Relaxed crystal structures

RbCu2VS4 (Ama2), relaxed in r2SCAN+rVV10:
{"group": "Ama2", "cell": {"a": 7.299, "b": 18.08, "c": 5.368}, "sites": [["Rb", "4b", 0.25, 0.1822, 0], ["Cu", "4a", 0, 0, 0.2675], ["Cu", "4b", 0.25, 0.3942, 0.2485], ["V", "4b", 0.25, 0.3915, 0.7489], ["S", "4b", 0.25, 0.2958, 0.5109], ["S", "4b", 0.25, 0.4924, 0.5141], ["S", "8c", 0.0062, 0.3924, 0.9848]]}

KTb2CuS4 (Cmcm), relaxed in r2SCAN+rVV10:
{"group": "Cmcm", "cell": {"a": 3.943, "b": 13.405, "c": 13.643}, "sites": [["K", "4c", 0, 0.1092, 0.25], ["Tb", "8f", 0, 0.3654, 0.0629], ["Cu", "4c", 0, 0.8382, 0.25], ["S", "4a", 0, 0, 0], ["S", "4c", 0, 0.4321, 0.25], ["S", "8f", 0, 0.2641, 0.6129]]}
